Relaxed structures from a DFT study of a free-standing 0.43 nm thick (100) film of Mo3Si (Pm-3n); 3 atomic layers, both faces Mo/Si-terminated

They can include metastable forms, forms that only their symmetry keeps from distorting, and reference structures, such as a clean host or a free molecule. Many lattices were held, and may come from another functional.

A film (5 Mo and 2 Si atoms), relaxed in PBEsol:
7
Lattice="4.8891 0 0 0 4.8891 0 0 0 17.4" pbc="T T F"
Si 0 0 7.435
Mo 2.445 1.223 7.65
Mo 2.445 3.666 7.65
Mo 0 2.445 8.7
Mo 1.222 0 9.75
Mo 3.667 0 9.75
Si 2.445 2.445 9.965

A film (5 Mo and 2 Si atoms), relaxed in r2SCAN:
7
Lattice="4.8891 0 0 0 4.8891 0 0 0 17.4" pbc="T T F"
Si 0 0 7.426
Mo 2.445 1.225 7.64
Mo 2.445 3.664 7.64
Mo 0 2.445 8.7
Mo 1.22 0 9.76
Mo 3.669 0 9.76
Si 2.445 2.445 9.974

A film (5 Mo and 2 Si atoms, net moment 1.1 μB), relaxed in r2SCAN:
7
Lattice="4.8891 0 0 0 4.8891 0 0 0 17.4" pbc="T T F"
Si 0 0 7.425
Mo 2.445 1.222 7.639
Mo 2.445 3.667 7.639
Mo 0 2.445 8.7
Mo 1.223 0 9.761
Mo 3.666 0 9.761
Si 2.445 2.445 9.975
